Relaxed structures from a DFT study of the etch step (*O)SiF3 + H2O(g) → *OH + SiF3(OH)(g) (H2O breaking the last Si-O back bond; once the site has reacted with 2 HF) on α-cristobalite SiO2(101) with 4.9 single silanols per nm²

They can include metastable forms and reference structures, such as a clean host or a free molecule. Learned potentials proposed many of the starting structures, and made any amorphous part.

A slab (H18O63Si31), relaxed in r2SCAN+rVV10 with the first 40 atoms held:
112
Lattice="12.8567 0 0 -2.0524 12.6918 0 0 0 25" pbc="T T F"
H 7.08 2.814 6
H 3.353 5.987 6
H -0.375 9.16 6
H 8.755 12.333 6
H 1.73 0.184 6.474
H 10.859 3.357 6.474
H 7.132 6.53 6.474
H 3.405 9.703 6.474
O 5.86 1.102 7.332
O 2.133 4.275 7.332
O 11.262 7.448 7.332
O 7.535 10.621 7.332
Si 6.589 2.542 7.355
Si 2.862 5.715 7.355
Si -0.866 8.888 7.355
Si 8.264 12.061 7.355
Si 2.254 0.295 7.843
O 9.267 0.518 7.774
Si 11.383 3.467 7.843
O 5.539 3.691 7.774
Si 7.656 6.64 7.843
O 1.812 6.864 7.774
Si 3.929 9.813 7.843
O 10.941 10.037 7.774
O 0 2.816 7.898
O 9.129 5.989 7.898
O 5.402 9.162 7.898
O 1.675 12.335 7.898
Si 5.232 0.017 8.345
O 2.383 1.84 8.29
Si 1.505 3.19 8.345
O 11.512 5.013 8.29
Si 10.634 6.363 8.345
O 7.785 8.186 8.29
Si 6.907 9.536 8.345
O 4.058 11.358 8.29
O 7.806 2.577 8.414
O 4.078 5.75 8.414
O 0.351 8.923 8.414
O 9.481 12.096 8.414
Si 9.111 1.724 8.846
O 10.408 2.682 8.86
Si 5.378 4.892 8.851
O 6.679 5.848 8.862
Si 1.649 8.064 8.854
O 2.951 9.021 8.864
Si 10.775 11.237 8.85
O -0.774 12.188 8.865
O 5.251 0.618 9.847
O 1.526 3.835 9.821
O 10.68 7.023 9.812
O 6.903 10.146 9.84
O 5.197 4.295 10.341
O 10.529 10.673 10.342
O 8.961 1.167 10.354
O 1.448 7.493 10.352
O 0.084 2.168 11.245
O 9.099 5.446 11.179
Si 9.965 6.813 11.234
Si 4.528 0.428 11.274
Si 0.849 3.597 11.259
O 5.411 8.548 11.308
Si 6.232 9.943 11.3
O 1.671 11.712 11.28
O 3.54 1.684 11.516
O 8.99 8.05 11.548
O -0.185 4.794 11.576
O 5.239 11.169 11.674
Si 9.438 1.482 11.871
Si 5.66 4.528 11.876
Si 1.901 7.69 11.895
Si 11.02 10.867 11.87
O -0.38 10.196 12.041
H 5.733 11.951 11.993
O 9.591 3.066 12.143
O 7.137 3.918 12.142
O 3.366 7.072 12.147
O 10.864 0.813 12.201
O 5.762 6.097 12.217
O -1.681 12.431 12.25
Si 8.673 4.381 12.325
O 1.995 9.257 12.29
Si 12.433 1.136 12.396
O 2.005 3.642 12.394
O 11.101 6.762 12.385
Si 4.91 7.461 12.408
O 7.412 9.958 12.407
Si 1.142 10.623 12.354
O 5.581 0.466 12.525
Si 3.326 2.763 12.711
Si -0.429 5.905 12.732
H 3.935 12.288 12.665
O 8.34 0.782 12.848
H 7.434 1.129 12.81
O 4.61 3.739 12.824
O 0.834 6.909 12.832
Si 8.732 9.104 12.751
O 9.988 10.121 12.863
O 8.908 5.057 13.791
O 1.312 11.349 13.807
O -0.147 1.811 13.853
O 5.082 8.036 13.909
O 2.98 1.991 14.104
H 9.814 5.006 14.13
O -0.78 5.169 14.142
O 8.427 8.319 14.14
H 0.774 1.783 14.153
H 8.702 7.397 14.21
H 5.978 8.208 14.223
H 3.437 1.157 14.262
H -0.405 4.294 14.297
H 1.229 10.798 14.589

A slab (H18O63Si31), relaxed in r2SCAN+rVV10 with the first 40 atoms held:
112
Lattice="12.8567 0 0 -2.0524 12.6918 0 0 0 25" pbc="T T F"
H 7.08 2.814 6
H 3.353 5.987 6
H -0.375 9.16 6
H 8.755 12.333 6
H 1.73 0.184 6.474
H 10.859 3.357 6.474
H 7.132 6.53 6.474
H 3.405 9.703 6.474
O 5.86 1.102 7.332
O 2.133 4.275 7.332
O 11.262 7.448 7.332
O 7.535 10.621 7.332
Si 6.589 2.542 7.355
Si 2.862 5.715 7.355
Si -0.866 8.888 7.355
Si 8.264 12.061 7.355
Si 2.254 0.295 7.843
O 9.267 0.518 7.774
Si 11.383 3.467 7.843
O 5.539 3.691 7.774
Si 7.656 6.64 7.843
O 1.812 6.864 7.774
Si 3.929 9.813 7.843
O 10.941 10.037 7.774
O 0 2.816 7.898
O 9.129 5.989 7.898
O 5.402 9.162 7.898
O 1.675 12.335 7.898
Si 5.232 0.017 8.345
O 2.383 1.84 8.29
Si 1.505 3.19 8.345
O 11.512 5.013 8.29
Si 10.634 6.363 8.345
O 7.785 8.186 8.29
Si 6.907 9.536 8.345
O 4.058 11.358 8.29
O 7.806 2.577 8.414
O 4.078 5.75 8.414
O 0.351 8.923 8.414
O 9.481 12.096 8.414
Si 9.106 1.718 8.854
O 10.407 2.672 8.862
Si 5.378 4.892 8.851
O 6.677 5.85 8.86
Si 1.65 8.065 8.855
O 2.952 9.021 8.863
Si 10.776 11.238 8.851
O -0.773 12.188 8.863
O 5.26 0.612 9.85
O 1.535 3.859 9.81
O 10.667 7.047 9.804
O 6.943 10.146 9.834
O 5.201 4.298 10.342
O 10.537 10.686 10.348
O 8.922 1.13 10.359
O 1.455 7.503 10.357
H 5.519 12.054 10.995
O 0.077 2.229 11.236
O 9.022 5.568 11.195
Si 9.94 6.896 11.229
Si 4.548 0.452 11.293
Si 0.855 3.647 11.251
O 5.376 8.618 11.348
Si 6.214 9.994 11.268
O 1.653 11.759 11.308
O 5.191 11.253 11.428
O 3.582 1.722 11.543
O 9.005 8.169 11.535
O -0.168 4.857 11.557
Si 9.429 1.548 11.864
Si 5.668 4.564 11.872
Si 1.895 7.726 11.902
Si 11.012 10.925 11.876
O 9.621 3.154 11.95
O 7.142 3.956 12.148
O -0.399 10.242 12.082
O 10.859 0.88 12.188
O 5.761 6.143 12.174
O 3.356 7.11 12.177
O -1.68 12.494 12.217
Si 8.683 4.423 12.291
O 1.983 9.297 12.279
Si 12.426 1.194 12.383
O 2.014 3.682 12.382
O 11.083 6.813 12.373
Si 4.905 7.492 12.424
O 7.355 10.042 12.409
Si 1.131 10.663 12.378
O 5.646 0.482 12.499
H 4.123 12.357 12.54
Si 3.338 2.814 12.718
Si -0.445 5.956 12.716
Si 8.697 9.207 12.742
O 4.614 3.8 12.836
O 0.816 6.961 12.839
O 8.377 0.989 12.944
H 7.441 1.218 12.852
O 9.945 10.229 12.872
O -0.144 1.86 13.842
O 8.966 4.998 13.786
O 1.315 11.369 13.836
O 5.1 8.033 13.934
H 0.775 1.824 14.144
O 2.98 2.06 14.117
H 9.886 4.967 14.086
O -0.812 5.205 14.115
O 8.37 8.41 14.121
H 6.001 8.202 14.235
H 3.465 1.252 14.317
H -0.405 4.348 14.288
H 8.778 7.55 14.265
H 1.248 10.811 14.614

A slab (H18O63Si31), relaxed in r2SCAN+rVV10 with the first 40 atoms held:
112
Lattice="12.8567 0 0 -2.0524 12.6918 0 0 0 25" pbc="T T F"
H 7.08 2.814 6
H 3.353 5.987 6
H -0.375 9.16 6
H 8.755 12.333 6
H 1.73 0.184 6.474
H 10.859 3.357 6.474
H 7.132 6.53 6.474
H 3.405 9.703 6.474
O 5.86 1.102 7.332
O 2.133 4.275 7.332
O 11.262 7.448 7.332
O 7.535 10.621 7.332
Si 6.589 2.542 7.355
Si 2.862 5.715 7.355
Si -0.866 8.888 7.355
Si 8.264 12.061 7.355
Si 2.254 0.295 7.843
O 9.267 0.518 7.774
Si 11.383 3.467 7.843
O 5.539 3.691 7.774
Si 7.656 6.64 7.843
O 1.812 6.864 7.774
Si 3.929 9.813 7.843
O 10.941 10.037 7.774
O 0 2.816 7.898
O 9.129 5.989 7.898
O 5.402 9.162 7.898
O 1.675 12.335 7.898
Si 5.232 0.017 8.345
O 2.383 1.84 8.29
Si 1.505 3.19 8.345
O 11.512 5.013 8.29
Si 10.634 6.363 8.345
O 7.785 8.186 8.29
Si 6.907 9.536 8.345
O 4.058 11.358 8.29
O 7.806 2.577 8.414
O 4.078 5.75 8.414
O 0.351 8.923 8.414
O 9.481 12.096 8.414
Si 9.11 1.722 8.849
Si 10.776 11.236 8.85
O 10.407 2.68 8.862
Si 5.378 4.893 8.851
O 6.678 5.85 8.861
Si 1.648 8.065 8.855
O 2.951 9.026 8.864
O -0.772 12.186 8.863
O 1.513 3.844 9.817
O 10.649 7.014 9.819
O 6.922 10.155 9.831
O 5.299 0.575 9.871
O 8.937 1.144 10.344
O 5.196 4.296 10.337
O 10.536 10.659 10.335
O 1.448 7.504 10.353
H 4.887 11.622 10.833
O 0.04 2.195 11.23
O 9.114 5.412 11.218
Si 9.947 6.8 11.25
Si 4.524 0.515 11.3
Si 0.817 3.616 11.25
O 5.466 8.518 11.304
Si 6.259 9.925 11.285
O 3.442 1.724 11.41
O 1.71 11.776 11.37
O -0.205 4.829 11.556
O 8.956 8.032 11.569
O 5.274 11.187 11.601
Si 9.398 1.427 11.878
Si 5.64 4.519 11.88
Si 1.902 7.717 11.896
Si 11.036 10.876 11.859
O -0.356 10.23 12.034
O 3.368 7.098 12.133
O 10.852 0.786 12.158
O 9.533 3.003 12.193
O 7.113 3.915 12.15
O 5.746 6.084 12.238
O -1.683 12.445 12.214
O 2.006 9.283 12.284
Si 12.41 1.138 12.369
O 1.958 3.657 12.398
Si 8.653 4.346 12.357
O 11.094 6.791 12.391
Si 4.915 7.457 12.412
O 7.4 9.981 12.421
Si 1.162 10.656 12.398
O 5.501 0.702 12.562
H 6.446 0.929 12.577
H 6.008 12.528 12.633
Si 3.281 2.76 12.661
Si -0.433 5.931 12.726
O 8.265 0.769 12.837
O 4.565 3.736 12.796
O 0.833 6.933 12.827
Si 8.729 9.116 12.756
O 9.994 10.122 12.842
O -0.176 1.795 13.834
O 8.893 5.021 13.821
O 5.077 8.058 13.903
O 1.285 11.322 13.877
O 2.944 1.959 14.038
H 0.742 1.745 14.14
O -0.776 5.19 14.134
H 9.796 4.96 14.162
H 5.968 8.214 14.234
O 8.42 8.361 14.159
H 3.495 1.197 14.251
H -0.358 4.34 14.311
H 8.727 7.453 14.263
H 1.239 10.744 14.64

A slab (H18O63Si31), relaxed in r2SCAN+rVV10 with the first 40 atoms held:
112
Lattice="12.8567 0 0 -2.0524 12.6918 0 0 0 25" pbc="T T F"
H 7.08 2.814 6
H 3.353 5.987 6
H -0.375 9.16 6
H 8.755 12.333 6
H 1.73 0.184 6.474
H 10.859 3.357 6.474
H 7.132 6.53 6.474
H 3.405 9.703 6.474
O 5.86 1.102 7.332
O 2.133 4.275 7.332
O 11.262 7.448 7.332
O 7.535 10.621 7.332
Si 6.589 2.542 7.355
Si 2.862 5.715 7.355
Si -0.866 8.888 7.355
Si 8.264 12.061 7.355
Si 2.254 0.294 7.843
O 9.266 0.518 7.774
Si 11.383 3.467 7.843
O 5.539 3.691 7.774
Si 7.656 6.64 7.843
O 1.812 6.864 7.774
Si 3.929 9.813 7.843
O 10.942 10.037 7.774
O 0 2.816 7.898
O 9.129 5.989 7.898
O 5.402 9.162 7.898
O 1.675 12.335 7.898
Si 5.232 0.017 8.345
O 2.383 1.84 8.29
Si 1.505 3.19 8.345
O 11.512 5.013 8.29
Si 10.634 6.363 8.345
O 7.785 8.186 8.29
Si 6.907 9.536 8.345
O 4.058 11.358 8.29
O 7.806 2.577 8.414
O 4.078 5.75 8.414
O 0.351 8.923 8.414
O 9.48 12.096 8.414
Si 9.11 1.722 8.849
Si 10.776 11.236 8.85
O 10.407 2.68 8.862
Si 5.378 4.892 8.851
O 6.677 5.85 8.861
Si 1.648 8.065 8.855
O 2.951 9.026 8.864
O -0.772 12.186 8.863
O 1.511 3.844 9.817
O 10.648 7.015 9.819
O 6.922 10.158 9.83
O 5.301 0.576 9.87
O 8.937 1.143 10.344
O 5.195 4.296 10.337
O 10.536 10.658 10.335
O 1.451 7.506 10.355
H 4.891 11.63 10.826
O 0.033 2.204 11.236
O 9.111 5.418 11.223
Si 4.523 0.52 11.298
Si 0.815 3.622 11.252
Si 9.945 6.805 11.251
O 5.465 8.523 11.304
Si 6.257 9.93 11.283
O 3.444 1.732 11.406
O 1.702 11.785 11.369
O -0.201 4.841 11.557
O 8.957 8.04 11.569
O 5.271 11.191 11.596
Si 9.396 1.43 11.878
Si 5.639 4.521 11.88
Si 1.904 7.724 11.897
Si 11.036 10.88 11.858
O -0.356 10.235 12.037
O 3.37 7.105 12.142
O 10.849 0.788 12.162
O 9.531 3.006 12.188
O 7.112 3.917 12.153
O 5.745 6.087 12.234
O -1.684 12.45 12.206
O 2.009 9.291 12.281
Si 12.408 1.141 12.371
O 1.957 3.661 12.399
Si 8.652 4.348 12.359
O 11.093 6.798 12.393
Si 4.918 7.461 12.413
O 7.399 9.99 12.419
Si 1.162 10.661 12.397
O 5.499 0.705 12.562
H 6.444 0.934 12.575
H 6.004 12.532 12.632
Si 3.281 2.763 12.659
Si -0.432 5.941 12.727
O 8.262 0.773 12.836
O 4.563 3.74 12.798
O 0.833 6.945 12.83
Si 8.727 9.125 12.754
O 9.993 10.129 12.843
O -0.175 1.789 13.839
O 8.892 5.018 13.825
O 5.093 8.059 13.905
O 1.288 11.323 13.878
O 2.943 1.957 14.033
H 0.744 1.742 14.141
O -0.777 5.203 14.136
H 3.491 1.193 14.245
H 9.797 4.962 14.163
H 5.988 8.205 14.23
O 8.408 8.372 14.157
H -0.341 4.367 14.33
H 8.742 7.477 14.28
H 1.29 10.737 14.637

A slab (H18O63Si31), relaxed in r2SCAN+rVV10 with the first 40 atoms held:
112
Lattice="12.8567 0 0 -2.0524 12.6918 0 0 0 25" pbc="T T F"
H 7.08 2.814 6
H 3.353 5.987 6
H -0.375 9.16 6
H 8.755 12.333 6
H 1.73 0.184 6.474
H 10.859 3.357 6.474
H 7.132 6.53 6.474
H 3.405 9.703 6.474
O 5.86 1.102 7.332
O 2.133 4.275 7.332
O 11.262 7.448 7.332
O 7.535 10.621 7.332
Si 6.589 2.542 7.355
Si 2.862 5.715 7.355
Si -0.866 8.888 7.355
Si 8.264 12.061 7.355
Si 2.254 0.295 7.843
O 9.267 0.518 7.774
Si 11.383 3.467 7.843
O 5.539 3.691 7.774
Si 7.656 6.64 7.843
O 1.812 6.864 7.774
Si 3.929 9.813 7.843
O 10.941 10.037 7.774
O 0 2.816 7.898
O 9.129 5.989 7.898
O 5.402 9.162 7.898
O 1.675 12.335 7.898
Si 5.232 0.017 8.345
O 2.383 1.84 8.29
Si 1.505 3.19 8.345
O 11.512 5.013 8.29
Si 10.634 6.363 8.345
O 7.785 8.186 8.29
Si 6.907 9.536 8.345
O 4.058 11.358 8.29
O 7.806 2.577 8.414
O 4.078 5.75 8.414
O 0.351 8.923 8.414
O 9.481 12.096 8.414
Si 9.106 1.718 8.854
O 10.407 2.671 8.862
Si 5.378 4.892 8.851
O 6.677 5.85 8.859
Si 1.649 8.065 8.855
O 2.951 9.022 8.862
Si 10.776 11.238 8.851
O -0.773 12.188 8.863
O 5.26 0.613 9.849
O 1.537 3.859 9.81
O 10.665 7.046 9.805
O 6.944 10.147 9.833
O 5.203 4.298 10.342
O 10.539 10.687 10.348
O 8.921 1.127 10.357
O 1.455 7.503 10.357
H 5.521 12.058 10.982
O 0.074 2.235 11.235
Si 0.855 3.651 11.25
O 9.021 5.574 11.203
Si 9.941 6.9 11.232
Si 4.549 0.456 11.294
Si 6.215 9.999 11.267
O 1.651 11.765 11.311
O 5.374 8.625 11.351
O 5.194 11.261 11.423
O 3.584 1.727 11.545
O 9.01 8.176 11.537
O -0.166 4.864 11.553
Si 9.429 1.549 11.861
O 9.622 3.155 11.938
Si 5.67 4.568 11.872
Si 1.896 7.728 11.902
Si 11.014 10.931 11.875
O -0.396 10.248 12.083
O 10.86 0.881 12.186
O 7.142 3.958 12.151
O 5.763 6.148 12.169
O 3.357 7.112 12.176
O -1.678 12.5 12.213
Si 8.685 4.422 12.292
O 1.986 9.299 12.274
Si 12.425 1.198 12.381
O 2.012 3.684 12.382
O 11.085 6.818 12.376
Si 4.906 7.495 12.424
O 7.356 10.048 12.408
Si 1.134 10.665 12.379
O 5.65 0.485 12.497
H 4.131 12.363 12.532
Si 3.339 2.82 12.72
Si -0.443 5.959 12.716
Si 8.698 9.216 12.742
O 4.613 3.808 12.836
O 0.817 6.965 12.84
O 8.378 0.995 12.945
H 7.442 1.223 12.852
O 9.948 10.236 12.873
O -0.148 1.863 13.841
O 8.972 4.98 13.792
O 1.322 11.362 13.841
O 5.102 8.032 13.935
H 0.77 1.826 14.146
O 2.981 2.068 14.12
H 9.895 4.957 14.085
O -0.807 5.203 14.114
O 8.365 8.424 14.123
H 6.004 8.195 14.237
H 3.478 1.271 14.333
H -0.406 4.342 14.28
H 8.808 7.588 14.297
H 1.305 10.791 14.612
